Relaxed crystal structures

SrZnTe2 (Pnma), relaxed in r2SCAN+rVV10:
{"group": "Pnma", "cell": {"a": 7.889, "b": 4.352, "c": 14.77}, "sites": [["Sr", "4c", 0.6578, 0.75, 0.1402], ["Zn", "4c", 0.2242, 0.25, 0.1288], ["Te", "4c", 0.273, 0.75, 0.034], ["Te", "4c", 0.9431, 0.25, 0.2259]]}

Cs2PtZn (P-3m1), relaxed in r2SCAN+rVV10:
{"group": "P-3m1", "cell": {"a": 5.911, "c": 4.872}, "sites": [["Pt", "1a", 0, 0, 0], ["Zn", "1b", 0, 0, 0.5], ["Cs", "2d", "1/3", "2/3", 0.2025]]}

ZnH(OH) (P3m1), relaxed in r2SCAN+rVV10:
{"group": "P3m1", "cell": {"a": 3.201, "c": 4.461}, "sites": [["Zn", "1b", "1/3", "2/3", 0], ["O", "1c", "2/3", "1/3", 0.1839], ["H", "1c", "2/3", "1/3", 0.402], ["H", "1b", "1/3", "2/3", 0.6532]]}

ZnH(OH) (Cmc21), relaxed in r2SCAN+rVV10:
{"group": "Cmc2_1", "cell": {"a": 3.162, "b": 10.151, "c": 5.164}, "sites": [["Zn", "4a", 0, 0.3212, 0], ["O", "4a", 0, 0.2919, 0.386], ["H", "4a", 0, 0.4577, 0.8708], ["H", "4a", 0, 0.3817, 0.4558]]}

ZnH(OH) (P3m1), relaxed in r2SCANh:
{"group": "P3m1", "cell": {"a": 3.217, "c": 4.513}, "sites": [["Zn", "1b", "1/3", "2/3", 0], ["O", "1c", "2/3", "1/3", 0.1799], ["H", "1c", "2/3", "1/3", 0.3944], ["H", "1b", "1/3", "2/3", 0.6565]]}

RbZnH2 (P4/mbm), relaxed in r2SCAN+rVV10:
{"group": "P4/mbm", "cell": {"a": 9.945, "c": 3.539}, "sites": [["Rb", "4h", 0.296, 0.796, 0.5], ["Zn", "4g", 0.0858, 0.5858, 0], ["H", "8i", 0.0549, 0.7468, 0]]}

ZnSiSe2 (Pnma), relaxed in r2SCAN+rVV10:
{"group": "Pnma", "cell": {"a": 15.979, "b": 3.648, "c": 6.411}, "sites": [["Zn", "4c", 0.3199, 0.25, 0.0744], ["Si", "4c", 0.1721, 0.25, 0.0939], ["Se", "4c", 0.3953, 0.25, 0.4203], ["Se", "4c", 0.3969, 0.75, 0.9074]]}

ZnH(OH) (P21), relaxed in r2SCAN+rVV10:
{"group": "P2_1", "cell": {"a": 4.762, "b": 4.899, "c": 7.617, "beta": 85.06}, "sites": [["Zn", "2a", 0.0585, 0.648, 0.3984], ["Zn", "2a", 0.4677, 0.2845, 0.8484], ["O", "2a", 0.1376, 0.0602, 0.8099], ["O", "2a", 0.33, 0.6159, 0.9647], ["H", "2a", 0.1566, 0.3522, 0.4807], ["H", "2a", 0.3558, 0.8207, 0.344], ["H", "2a", 0.9868, 0.0756, 0.9068], ["H", "2a", 0.2689, 0.7601, 0.8862]]}

ZnH2 (I-42d), relaxed in r2SCAN+rVV10:
{"group": "I-42d", "cell": {"a": 4.38, "c": 7.104}, "sites": [["Zn", "4a", 0, 0, 0], ["H", "8d", 0.1981, 0.25, 0.125]]}
